Relaxed structures from a DFT study of interstitial Cu at the intrinsic stacking fault on (111) in GaP (F-43m)

They can include metastable forms, forms that only their symmetry keeps from distorting, and reference structures, such as a clean host or a free molecule. Many lattices were held, and may come from another functional. Learned potentials proposed many of the starting structures, and made any amorphous part.

A periodic cell with the fault and a point defect at one site (1 Cu, 96 Ga and 96 P atoms, charge +1), relaxed in r2SCAN:
193
Lattice="11.5961 -6.695 0 0 13.3901 0 0 0 25.2799" pbc="T T T"
Cu 1.93 1.106 1.558
P 9.649 -3.338 2.345
P 7.735 0.006 2.347
P 11.588 0.004 2.347
P 9.663 3.341 2.347
P 5.81 3.358 2.345
P 3.87 6.699 2.347
P 7.723 6.701 2.347
P 1.931 10.029 2.345
P 5.795 10.036 2.347
P 3.889 -0.011 2.361
P 1.932 3.374 2.36
P 11.568 6.682 2.363
Ga 11.553 -4.437 3.18
Ga 5.848 -1.145 3.169
Ga 9.662 -1.112 3.152
Ga 7.732 2.231 3.152
Ga 11.593 2.232 3.152
Ga 3.907 2.257 3.181
Ga 1.931 5.638 3.168
Ga 5.796 5.584 3.152
Ga 9.609 5.55 3.169
Ga 3.866 8.927 3.152
Ga 7.727 8.927 3.152
Ga 1.932 12.227 3.181
P 7.729 -4.462 5.513
P 1.932 -1.115 5.529
P 5.798 -1.115 5.522
P 9.662 -1.114 5.513
P 0 2.232 5.528
P 3.866 2.233 5.529
P 7.732 2.233 5.513
P 1.933 5.579 5.521
P 5.8 5.581 5.513
P 9.664 5.58 5.522
P 0 8.925 5.513
P 3.866 8.925 5.513
Ga 7.735 -2.233 6.31
Ga 11.592 -2.226 6.31
Ga 1.933 1.117 6.313
Ga 5.805 1.117 6.31
Ga 9.664 1.117 6.307
Ga 3.87 4.469 6.311
Ga 7.728 4.462 6.31
Ga 11.594 4.457 6.311
Ga 1.933 7.814 6.309
Ga 5.799 7.811 6.307
Ga 9.657 7.813 6.311
Ga 3.868 11.152 6.31
P 9.664 -5.58 8.669
P 3.867 -2.233 8.669
P 7.732 -2.232 8.669
P 1.934 1.115 8.671
P 5.8 1.115 8.669
P 9.665 1.115 8.667
P 0.001 4.463 8.669
P 3.867 4.463 8.669
P 7.732 4.462 8.669
P 1.934 7.81 8.668
P 5.8 7.81 8.667
P 0.001 11.157 8.669
Ga 5.8 -3.349 9.463
Ga 9.665 -3.348 9.463
Ga 3.868 -0.002 9.463
Ga 7.733 -0.001 9.463
Ga 1.934 3.348 9.463
Ga 5.8 3.347 9.464
Ga 9.664 3.345 9.463
Ga 0.001 6.695 9.463
Ga 3.868 6.695 9.463
Ga 7.731 6.694 9.463
Ga 1.934 10.041 9.463
Ga 0 13.388 9.463
P 5.8 -3.349 11.836
P 9.665 -3.349 11.836
P 0.001 -0.002 11.836
P 3.867 -0.002 11.836
P 7.732 -0.002 11.836
P 1.934 3.346 11.836
P 5.799 3.346 11.836
P 9.665 3.346 11.836
P 0.001 6.694 11.836
P 3.867 6.694 11.836
P 7.732 6.693 11.836
P 1.934 10.041 11.836
Ga 9.664 -5.581 12.63
Ga 3.867 -2.233 12.63
Ga 7.732 -2.233 12.63
Ga 1.934 1.114 12.629
Ga 5.799 1.114 12.63
Ga 9.664 1.114 12.63
Ga 0.001 4.462 12.63
Ga 3.866 4.462 12.63
Ga 7.732 4.462 12.63
Ga 1.934 7.809 12.63
Ga 5.799 7.809 12.63
Ga 0.001 11.156 12.63
P 7.731 -2.233 15.005
P 1.933 1.114 15.005
P 5.798 1.115 15.005
P 9.664 1.114 15.006
P 0 4.462 15.005
P 3.866 4.462 15.005
P 7.731 4.462 15.005
P 1.933 7.809 15.005
P 5.798 7.81 15.006
P 9.664 7.809 15.005
P 0 11.157 15.005
P 3.866 11.157 15.005
Ga 5.798 -3.349 15.792
Ga 9.663 -3.349 15.791
Ga 0 -0.001 15.792
Ga 3.866 -0.001 15.791
Ga 7.731 -0.001 15.792
Ga 1.933 3.346 15.791
Ga 5.799 3.347 15.792
Ga 9.664 3.346 15.791
Ga 0 6.694 15.792
Ga 3.866 6.694 15.792
Ga 7.731 6.694 15.791
Ga 1.933 10.041 15.791
P 5.796 -3.347 18.159
P 9.66 -3.347 18.158
P 3.864 0 18.159
P 7.729 0 18.159
P 11.595 0 18.159
P 1.931 3.348 18.158
P 5.798 3.348 18.159
P 9.662 3.348 18.159
P 3.864 6.695 18.159
P 7.729 6.695 18.159
P 11.594 6.695 18.159
P 1.931 10.041 18.158
Ga 7.729 -4.463 18.941
Ga 11.593 -4.462 18.936
Ga 5.798 -1.116 18.941
Ga 9.662 -1.115 18.941
Ga 3.865 2.233 18.936
Ga 7.73 2.232 18.941
Ga 11.594 2.232 18.942
Ga 1.932 5.58 18.941
Ga 5.797 5.58 18.942
Ga 9.661 5.579 18.941
Ga 3.865 8.926 18.941
Ga 1.931 12.272 18.936
P 7.726 -4.461 21.312
P 11.584 -4.457 21.311
P 5.797 -1.116 21.312
P 9.659 -1.113 21.312
P 3.871 2.238 21.311
P 7.73 2.234 21.312
P 11.593 2.231 21.312
P 1.93 5.583 21.312
P 5.797 5.581 21.312
P 9.659 5.58 21.313
P 3.863 8.926 21.312
P 1.929 12.265 21.31
Ga 1.93 1.117 22.034
Ga 3.868 -2.234 22.093
Ga 7.73 -2.231 22.097
Ga 11.593 -2.224 22.093
Ga 5.801 1.114 22.093
Ga 9.661 1.118 22.098
Ga 3.863 4.471 22.093
Ga 7.727 4.464 22.097
Ga 11.588 4.461 22.093
Ga 1.93 7.814 22.097
Ga 5.795 7.812 22.098
Ga 9.654 7.81 22.093
P 1.931 1.119 24.443
P 9.647 -5.568 24.465
P 7.727 -2.229 24.468
P 11.58 -2.221 24.465
P 5.81 1.127 24.465
P 9.66 1.118 24.469
P 3.877 4.474 24.465
P 7.73 4.467 24.468
P 11.594 4.45 24.466
P 1.93 7.812 24.468
P 5.795 7.813 24.469
P 3.863 11.144 24.465
Ga 3.907 -0.023 25.227
Ga 1.93 3.4 25.227
Ga 11.55 6.673 25.228
Ga 5.802 -3.349 25.259
Ga 9.655 -3.341 25.259
Ga 7.735 -0.001 25.259
Ga 11.593 0.01 25.259
Ga 9.655 3.346 25.258
Ga 5.802 3.354 25.26
Ga 3.863 6.705 25.258
Ga 7.722 6.695 25.258
Ga 1.931 10.039 25.259

A periodic cell with the fault and a point defect at one site (1 Cu, 96 Ga and 96 P atoms, charge +1), relaxed in r2SCAN:
193
Lattice="11.5961 -6.695 0 0 13.3901 0 0 0 25.2799" pbc="T T T"
P 5.802 -3.347 2.346
P 9.664 -3.344 2.344
P 0.001 0.001 2.345
P 3.868 0.001 2.344
P 7.732 0.002 2.342
P 1.935 3.35 2.344
P 9.669 3.35 2.344
P 5.806 3.353 2.338
P 0.002 6.698 2.346
P 3.868 6.695 2.343
P 7.735 6.699 2.344
P 1.936 10.042 2.344
Ga 7.734 -4.462 3.13
Ga 1.934 -1.117 3.12
Ga 5.801 -1.115 3.125
Ga 9.664 -1.112 3.125
Ga -0.001 2.234 3.12
Ga 3.875 2.237 3.111
Ga 7.737 2.234 3.123
Ga 1.935 5.582 3.125
Ga 5.803 5.583 3.123
Ga 9.665 5.58 3.129
Ga 0.003 8.93 3.13
Ga 3.869 8.926 3.125
P 7.737 -4.461 5.501
P 11.592 -4.459 5.493
P 5.803 -1.118 5.496
P 9.66 -1.109 5.494
P 3.894 2.249 5.482
P 7.742 2.237 5.492
P 1.933 5.585 5.496
P 5.808 5.587 5.492
P 9.663 5.579 5.5
P 0.005 8.932 5.501
P 3.87 8.921 5.494
P 1.934 12.269 5.493
Ga 1.957 1.13 6.19
Ga 7.735 -2.232 6.284
Ga 11.592 -2.224 6.265
Ga 5.817 1.115 6.266
Ga 9.669 1.121 6.284
Ga 3.874 4.481 6.266
Ga 7.731 4.464 6.286
Ga 11.593 4.467 6.287
Ga 1.935 7.815 6.284
Ga 5.805 7.814 6.284
Ga 9.664 7.806 6.287
Ga 3.87 11.152 6.265
P 11.538 -2.206 8.64
P 1.908 1.102 8.58
P 5.827 1.117 8.636
P 3.88 4.488 8.636
P 3.858 11.096 8.64
P 7.725 -2.23 8.654
P 9.662 1.123 8.654
P 7.72 4.457 8.657
P 11.585 4.46 8.659
P 1.931 7.805 8.654
P 5.804 7.807 8.654
P 9.655 7.803 8.659
Ga 3.948 -0.088 9.355
Ga 1.897 3.464 9.355
Ga 11.581 6.686 9.449
Ga 9.637 -3.363 9.459
Ga 7.747 -0.004 9.458
Ga 11.589 0.02 9.457
Ga 5.791 3.344 9.459
Ga 9.651 3.347 9.458
Ga 3.87 6.712 9.458
Ga 7.724 6.685 9.458
Ga 1.905 10.028 9.459
Ga 5.811 10.027 9.457
Cu 2.686 1.551 10.667
P 9.641 -3.362 11.832
P 7.733 -0.002 11.834
P 11.593 -0.002 11.832
P 5.793 3.345 11.836
P 9.652 3.341 11.834
P 3.865 6.698 11.834
P 7.719 6.688 11.834
P 11.573 6.682 11.849
P 1.909 10.03 11.832
P 5.795 10.04 11.832
P 3.893 -0.011 11.862
P 1.937 3.377 11.862
Ga 7.72 -2.228 12.642
Ga 11.545 -2.227 12.63
Ga 9.661 1.113 12.64
Ga 11.576 4.447 12.646
Ga 7.727 4.461 12.639
Ga 1.93 7.799 12.642
Ga 5.795 7.81 12.64
Ga 9.639 7.802 12.647
Ga 3.844 11.112 12.63
Ga 5.821 1.125 12.657
Ga 3.885 4.479 12.657
Ga 1.842 1.063 12.833
P 7.732 -2.23 15.012
P 11.594 -2.231 15.003
P 5.809 1.12 15.025
P 9.666 1.116 15.012
P 3.875 4.471 15.025
P 7.731 4.464 15.012
P 11.595 4.461 15.017
P 1.935 7.811 15.012
P 5.8 7.812 15.012
P 9.66 7.811 15.017
P 3.865 11.156 15.003
P 1.935 1.117 15.13
Ga 5.802 -3.348 15.804
Ga 9.663 -3.347 15.808
Ga 3.899 -0.017 15.827
Ga 7.74 -0.001 15.813
Ga 9.66 3.346 15.81
Ga 1.935 3.385 15.827
Ga 5.805 3.352 15.819
Ga 0.001 6.698 15.804
Ga 3.869 6.704 15.813
Ga 7.728 6.693 15.81
Ga 11.568 6.679 15.838
Ga 1.933 10.042 15.808
P 5.799 -3.346 18.166
P 9.665 -3.346 18.168
P 3.873 -0.004 18.182
P 7.735 0 18.173
P 5.802 3.35 18.176
P 9.664 3.348 18.17
P 1.933 3.356 18.182
P 0.002 6.695 18.166
P 3.867 6.699 18.173
P 7.731 6.695 18.17
P 11.591 6.692 18.19
P 1.935 10.043 18.168
Ga 7.732 -4.463 18.955
Ga 11.595 -4.459 18.962
Ga 5.807 -1.119 18.965
Ga 9.667 -1.115 18.959
Ga 3.869 2.234 18.959
Ga 7.734 2.231 18.961
Ga 1.935 5.588 18.965
Ga 5.799 5.582 18.961
Ga 9.657 5.576 18.967
Ga 0.001 8.927 18.955
Ga 3.868 8.929 18.959
Ga 1.935 12.271 18.962
P 7.732 -4.462 21.319
P 1.935 -1.115 21.324
P 5.802 -1.116 21.326
P 9.667 -1.115 21.322
P 0.002 2.234 21.324
P 3.867 2.233 21.322
P 7.733 2.233 21.323
P 1.934 5.583 21.326
P 5.8 5.581 21.323
P 9.664 5.579 21.327
P 0.002 8.928 21.319
P 3.868 8.929 21.322
Ga 9.664 -5.577 22.107
Ga 3.868 -2.231 22.11
Ga 7.735 -2.232 22.109
Ga 1.935 1.117 22.108
Ga 5.801 1.116 22.107
Ga 9.666 1.117 22.108
Ga 0.002 4.466 22.11
Ga 3.867 4.465 22.107
Ga 7.732 4.464 22.11
Ga 1.935 7.815 22.109
Ga 5.801 7.813 22.108
Ga 0.002 11.158 22.107
P 9.666 -5.577 24.472
P 3.869 -2.231 24.474
P 7.734 -2.231 24.473
P 1.935 1.117 24.473
P 5.8 1.117 24.472
P 9.666 1.118 24.473
P 0.002 4.466 24.474
P 3.868 4.465 24.472
P 7.735 4.466 24.473
P 1.935 7.813 24.473
P 5.801 7.813 24.473
P 0.003 11.16 24.472
Ga 5.802 -3.347 25.258
Ga 9.666 -3.346 25.256
Ga 0.002 0.001 25.256
Ga 3.868 0.001 25.255
Ga 7.733 0.002 25.255
Ga 1.935 3.35 25.255
Ga 5.802 3.35 25.252
Ga 9.667 3.349 25.256
Ga 0.003 6.698 25.258
Ga 3.868 6.696 25.255
Ga 7.734 6.698 25.256
Ga 1.935 10.044 25.256

A periodic cell with the fault and a point defect at one site (1 Cu, 96 Ga and 96 P atoms, charge +1), relaxed in r2SCAN:
193
Lattice="11.5961 -6.695 0 0 13.3901 0 0 0 25.2799" pbc="T T T"
P 0.003 -0.002 2.349
P 3.869 -0.004 2.349
P 1.935 3.345 2.349
P 5.802 3.345 2.349
P 9.666 3.346 2.348
P 3.868 6.692 2.349
P 7.734 6.693 2.348
P 1.935 10.039 2.348
P 5.8 10.04 2.348
P 9.666 -3.35 2.35
P 7.735 -0.004 2.351
P 0.003 6.692 2.351
Ga 7.733 -4.465 3.132
Ga 5.802 -1.119 3.133
Ga 9.667 -1.119 3.135
Ga 0.003 2.23 3.132
Ga 3.869 2.229 3.13
Ga 7.735 2.229 3.132
Ga 1.936 5.577 3.132
Ga 5.803 5.577 3.129
Ga 9.667 5.577 3.131
Ga 0.002 8.925 3.132
Ga 3.868 8.923 3.131
Ga 1.936 12.27 3.13
P 7.734 -4.464 5.499
P 5.803 -1.121 5.5
P 9.667 -1.119 5.503
P 0.003 2.228 5.501
P 3.87 2.228 5.499
P 7.736 2.229 5.5
P 1.936 5.577 5.501
P 5.808 5.579 5.496
P 9.669 5.578 5.499
P 0.001 8.923 5.5
P 3.869 8.921 5.499
P 1.937 12.265 5.496
Ga 9.664 -5.58 6.281
Ga 7.736 -2.234 6.286
Ga 1.937 1.106 6.269
Ga 5.804 1.112 6.277
Ga 9.667 1.113 6.286
Ga 0.004 4.46 6.281
Ga 3.876 4.464 6.268
Ga 7.739 4.461 6.28
Ga 1.934 7.81 6.281
Ga 5.803 7.809 6.281
Ga 0.003 11.154 6.281
Ga 3.871 11.152 6.28
P 1.939 1.091 8.64
P 5.807 1.111 8.646
P 3.89 4.47 8.64
P 7.744 4.463 8.648
P 5.805 7.811 8.65
P 3.872 11.147 8.648
P 0.003 11.152 8.65
P 9.661 -5.578 8.651
P 7.737 -2.233 8.656
P 9.668 1.111 8.656
P 0.004 4.461 8.656
P 1.93 7.812 8.651
Ga 9.666 -3.351 9.449
Ga 5.806 -3.35 9.445
Ga 3.881 -0.014 9.425
Ga 7.735 -0.003 9.447
Ga 1.958 3.333 9.351
Ga 5.818 3.341 9.425
Ga 9.669 3.342 9.445
Ga 0.004 6.694 9.448
Ga 3.867 6.706 9.425
Ga 7.732 6.691 9.444
Ga 11.588 6.689 9.425
Ga 1.936 10.043 9.444
P 5.802 -3.343 11.826
P 9.652 -3.339 11.831
P 3.879 -0.024 11.807
P 7.72 0.006 11.829
P 11.583 0.005 11.831
P 5.826 3.347 11.808
P 9.662 3.342 11.826
P 1.902 3.365 11.752
P 7.723 6.694 11.826
P 11.538 6.671 11.812
P 3.857 6.757 11.812
P 1.929 10.049 11.826
Ga 1.896 0.998 12.53
Ga 3.948 4.554 12.53
Ga 9.636 -5.563 12.632
Ga 7.722 -2.221 12.632
Ga 11.577 -2.221 12.624
Ga 5.791 1.12 12.632
Ga 9.65 1.118 12.632
Ga 11.587 4.445 12.631
Ga 7.746 4.468 12.632
Ga 1.904 7.826 12.631
Ga 5.809 7.827 12.631
Ga 3.868 11.142 12.632
Cu 2.691 2.909 13.831
P 9.639 -5.566 15.004
P 7.719 -2.226 15.008
P 11.572 -2.218 15.023
P 1.937 1.087 15.037
P 5.794 1.117 15.008
P 9.652 1.123 15.008
P 3.891 4.473 15.037
P 7.732 4.465 15.008
P 11.591 4.467 15.006
P 1.908 7.825 15.004
P 5.792 7.813 15.006
P 3.864 11.156 15.008
Ga 5.794 -3.346 15.809
Ga 9.638 -3.341 15.815
Ga 3.886 -0.015 15.824
Ga 7.728 0.001 15.808
Ga 11.578 0.018 15.815
Ga 5.821 3.336 15.824
Ga 9.66 3.35 15.809
Ga 3.841 6.742 15.799
Ga 7.717 6.692 15.809
Ga 11.543 6.692 15.8
Ga 1.929 10.056 15.809
Ga 1.843 3.399 15.997
P 9.658 -3.346 18.174
P 0.001 0 18.162
P 3.872 -0.009 18.18
P 7.73 0 18.17
P 11.592 0.003 18.174
P 5.809 3.346 18.18
P 9.665 3.347 18.17
P 3.865 6.693 18.162
P 7.73 6.695 18.169
P 1.932 10.042 18.169
P 5.798 10.04 18.17
P 1.936 3.345 18.287
Ga 11.567 -4.479 18.989
Ga 5.806 -1.122 18.969
Ga 9.66 -1.115 18.967
Ga 3.9 2.211 18.986
Ga 7.74 2.227 18.969
Ga 1.931 5.612 18.989
Ga 5.8 5.58 18.962
Ga 9.662 5.577 18.96
Ga 0 8.931 18.965
Ga 3.866 8.928 18.96
Ga 7.727 8.924 18.965
Ga 1.933 12.271 18.962
P 11.591 -4.469 21.343
P 5.802 -1.119 21.329
P 9.663 -1.117 21.327
P 3.872 2.227 21.341
P 7.734 2.229 21.329
P 1.934 5.585 21.343
P 5.798 5.579 21.323
P 9.665 5.578 21.322
P 0.001 8.926 21.326
P 3.866 8.925 21.322
P 7.73 8.924 21.326
P 1.932 12.272 21.323
Ga 7.733 -2.235 22.117
Ga 11.594 -2.232 22.118
Ga 1.934 1.11 22.118
Ga 5.806 1.11 22.123
Ga 9.667 1.115 22.117
Ga 3.87 4.464 22.118
Ga 7.732 4.462 22.111
Ga 1.934 7.818 22.123
Ga 5.798 7.81 22.114
Ga 9.657 7.805 22.122
Ga 0 11.157 22.114
Ga 3.866 11.156 22.111
P 7.733 -2.235 24.479
P 1.935 1.112 24.48
P 5.803 1.111 24.483
P 9.667 1.113 24.479
P 0.002 4.461 24.48
P 3.869 4.461 24.479
P 7.733 4.461 24.475
P 1.935 7.811 24.483
P 5.799 7.808 24.477
P 9.664 7.807 24.482
P 0.002 11.157 24.477
P 3.867 11.155 24.475
Ga 9.666 -3.35 25.265
Ga 3.869 -0.004 25.264
Ga 7.736 -0.004 25.267
Ga 1.935 3.345 25.263
Ga 5.802 3.345 25.264
Ga 9.665 3.346 25.262
Ga 0.003 6.693 25.266
Ga 3.868 6.693 25.264
Ga 7.731 6.692 25.264
Ga 1.935 10.042 25.264
Ga 5.8 10.04 25.263
Ga 0.002 13.387 25.265

A periodic cell with the fault and a point defect at one site (1 Cu, 96 Ga and 96 P atoms, charge +1), relaxed in r2SCAN:
193
Lattice="11.5961 -6.695 0 0 13.3901 0 0 0 25.2799" pbc="T T T"
P 5.798 -3.348 2.347
P 9.663 -3.347 2.347
P 0.001 0 2.347
P 3.865 0 2.348
P 7.73 0 2.347
P 1.933 3.347 2.348
P 5.798 3.347 2.348
P 9.663 3.348 2.347
P 0 6.695 2.347
P 3.865 6.694 2.347
P 7.731 6.695 2.347
P 1.933 10.042 2.347
Ga 7.731 -4.464 3.129
Ga 1.933 -1.116 3.13
Ga 5.798 -1.116 3.13
Ga 9.662 -1.115 3.129
Ga 0 2.232 3.13
Ga 3.865 2.232 3.13
Ga 7.731 2.232 3.13
Ga 1.933 5.579 3.13
Ga 5.798 5.579 3.13
Ga 9.664 5.58 3.129
Ga 0 8.927 3.129
Ga 3.865 8.925 3.129
P 7.73 -4.463 5.498
P 11.595 -4.464 5.5
P 5.798 -1.117 5.5
P 9.66 -1.114 5.498
P 3.865 2.231 5.501
P 7.731 2.232 5.5
P 1.931 5.58 5.5
P 5.798 5.579 5.5
P 9.666 5.581 5.499
P 0 8.926 5.498
P 3.865 8.923 5.498
P 1.932 12.273 5.5
Ga 9.661 -5.578 6.281
Ga 7.731 -2.234 6.281
Ga 11.593 -2.23 6.275
Ga 1.932 1.115 6.279
Ga 5.798 1.115 6.279
Ga 9.664 1.117 6.281
Ga 3.865 4.464 6.279
Ga 7.734 4.465 6.275
Ga 1.931 7.812 6.281
Ga 5.8 7.811 6.281
Ga 0 11.156 6.281
Ga 3.865 11.155 6.275
P 11.583 -2.225 8.646
P 7.741 4.47 8.646
P 3.864 11.144 8.646
P 9.66 -5.577 8.653
P 7.729 -2.236 8.652
P 1.932 1.115 8.652
P 5.797 1.115 8.652
P 9.665 1.118 8.652
P 3.864 4.463 8.652
P 1.928 7.812 8.652
P 5.801 7.811 8.652
P 0 11.155 8.652
Ga 9.661 -3.348 9.445
Ga 3.865 -0.018 9.416
Ga 7.733 -0.002 9.424
Ga 11.595 0.001 9.445
Ga 9.664 3.347 9.445
Ga 1.917 3.356 9.416
Ga 5.812 3.356 9.416
Ga 3.864 6.698 9.424
Ga 7.731 6.696 9.446
Ga 11.592 6.693 9.424
Ga 1.931 10.041 9.445
Ga 5.798 10.041 9.445
P 9.662 -3.355 11.829
P 5.802 -3.344 11.829
P 3.864 -0.054 11.813
P 7.777 -0.028 11.808
P 9.662 3.339 11.829
P 1.885 3.374 11.813
P 5.843 3.373 11.813
P 0.005 6.697 11.829
P 3.864 6.749 11.808
P 7.723 6.698 11.829
P 11.547 6.667 11.808
P 1.925 10.046 11.829
Cu 3.864 2.231 11.936
Ga 7.735 -2.246 12.643
Ga 9.676 1.117 12.643
Ga 11.589 4.449 12.643
Ga 1.922 7.822 12.643
Ga 5.806 7.822 12.643
Ga 9.647 7.812 12.643
Ga 11.541 -2.202 12.678
Ga 1.817 1.05 12.678
Ga 5.91 1.049 12.679
Ga 7.783 4.493 12.677
Ga 3.864 4.594 12.679
Ga 3.864 11.096 12.678
P 7.731 -2.232 15.014
P 11.589 -2.228 15.032
P 1.92 1.109 15.03
P 5.809 1.109 15.03
P 9.663 1.116 15.014
P 3.864 4.477 15.03
P 7.736 4.467 15.032
P 11.594 4.463 15.014
P 1.931 7.812 15.014
P 5.797 7.812 15.014
P 9.661 7.811 15.014
P 3.865 11.152 15.032
Ga 5.805 -3.351 15.817
Ga 9.656 -3.352 15.818
Ga 3.864 -0.005 15.809
Ga 7.744 -0.008 15.825
Ga 9.669 3.343 15.818
Ga 1.927 3.35 15.809
Ga 5.801 3.35 15.809
Ga 0 6.704 15.817
Ga 3.865 6.712 15.825
Ga 7.729 6.703 15.818
Ga 11.581 6.687 15.825
Ga 1.924 10.039 15.818
P 5.798 -3.348 18.175
P 9.661 -3.348 18.175
P 3.864 0 18.168
P 7.733 -0.002 18.179
P 1.932 3.348 18.168
P 5.797 3.348 18.168
P 9.664 3.347 18.175
P -0.001 6.697 18.175
P 3.864 6.699 18.179
P 7.73 6.697 18.175
P 11.592 6.693 18.179
P 1.931 10.042 18.175
Ga 7.73 -4.463 18.968
Ga 11.595 -4.463 18.962
Ga 1.932 -1.116 18.962
Ga 5.798 -1.116 18.962
Ga 9.665 -1.117 18.967
Ga 3.864 2.232 18.959
Ga 7.731 2.232 18.962
Ga 1.931 5.58 18.962
Ga 5.798 5.58 18.962
Ga 9.66 5.578 18.967
Ga -0.001 8.927 18.968
Ga 3.865 8.93 18.967
P 7.73 -4.463 21.327
P 1.933 -1.115 21.324
P 5.797 -1.116 21.324
P 9.664 -1.116 21.327
P 0 2.232 21.324
P 3.865 2.232 21.321
P 7.729 2.232 21.324
P 1.932 5.578 21.324
P 5.798 5.578 21.323
P 9.662 5.579 21.327
P 0 8.927 21.327
P 3.865 8.928 21.327
Ga 9.664 -5.579 22.112
Ga 3.865 -2.231 22.113
Ga 7.73 -2.231 22.112
Ga 1.933 1.116 22.111
Ga 5.797 1.116 22.111
Ga 9.662 1.116 22.113
Ga 0 4.463 22.113
Ga 3.865 4.463 22.111
Ga 7.73 4.463 22.113
Ga 1.933 7.81 22.112
Ga 5.798 7.81 22.113
Ga 0 11.159 22.112
P 9.664 -5.579 24.476
P 3.866 -2.231 24.477
P 7.73 -2.231 24.476
P 1.933 1.116 24.475
P 5.798 1.116 24.475
P 9.663 1.116 24.476
P 0.001 4.463 24.477
P 3.866 4.463 24.475
P 7.731 4.463 24.476
P 1.933 7.81 24.476
P 5.798 7.81 24.476
P 0.001 11.159 24.476
Ga 5.798 -3.348 25.261
Ga 9.664 -3.347 25.261
Ga 0.001 0.001 25.261
Ga 3.866 0.001 25.261
Ga 7.73 0 25.26
Ga 1.933 3.348 25.261
Ga 5.798 3.348 25.261
Ga 9.664 3.348 25.26
Ga 0 6.695 25.261
Ga 3.865 6.694 25.26
Ga 7.731 6.695 25.26
Ga 1.933 10.043 25.26
